Relaxed point defects in ScSeS (P-1)

Each is one defect in a periodic cell, named by the atoms that it adds and removes. Nearby atoms may have rearranged, and its site needn't be the most stable one. Unless it was free, the lattice is the bulk crystal's, which may come from another functional.

One Sc vacancy (S20Sc19Se20, net moment 1 μB), relaxed in r2SCAN:
59
Lattice="4.3039 10.3243 0.0051 9.0951 -2.86 6.4332 1.7579 -17.7814 -6.4017" pbc="T T T"
Se 2.566 -16.152 -5.534
Sc 3.096 -11.106 -5.146
Se 4.917 -15.572 -3.388
Se 8.997 -10.352 -3.321
Se 5.124 -10.283 -3.332
Se 5.443 -0.069 -3.305
Se 4.265 -12.509 -3.065
Se 8.162 -12.579 -3.002
Se 4.637 -6.545 -3.007
Se 4.632 -2.298 -3.029
Se 8.416 -7.416 -2.861
Sc 9.862 -16.702 -1.228
Sc 2.693 -6.433 -1.163
Sc 6.27 -11.642 -1.128
Sc 10.149 -11.614 -1.094
Sc 6.482 -6.511 -1.057
Sc 10.292 -6.476 -1.138
Sc 2.786 -1.31 -1.136
Sc 6.673 -1.311 -1.121
S 3.141 1.297 -0.635
S 9.959 -19.326 -0.521
S 6.518 -9.058 -0.459
S 2.849 -3.877 -0.464
S 6.698 -3.905 -0.515
S 10.621 -3.895 -0.469
S 6.961 1.29 -0.516
S 10.266 -14.217 -0.41
S 10.399 -9.061 -0.428
S 11.873 -16.819 0.4
S 8.222 -11.615 0.53
S 12.349 -6.443 0.539
S 4.754 -1.266 0.515
S 8.634 -1.294 0.498
S 4.991 3.907 0.466
S 5.152 9.015 0.467
S 12.154 -11.526 0.589
S 4.552 -6.446 0.591
S 8.43 -6.429 0.588
Sc 4.986 1.332 1.095
Sc 8.478 -9.007 1.201
Sc 4.798 -3.851 1.166
Sc 8.686 -3.864 1.151
Sc 12.574 -3.867 1.191
Sc 8.877 1.302 1.153
Sc 5.199 6.486 1.165
Sc 12.262 -8.938 1.285
Se 6.988 2.289 3.02
Se 10.363 -7.989 3.111
Se 6.843 -2.908 3.105
Se 10.679 -2.926 3.064
Se 10.91 2.236 3.103
Se 9.758 -10.308 3.338
Se 10.029 0.03 3.35
Se 9.847 -5.146 3.384
Se 6.196 0.052 3.39
Se 10.27 5.217 3.442
Sc 12.225 0.96 5.19
Sc 12.316 6.043 5.321
S 12.27 3.531 6.002
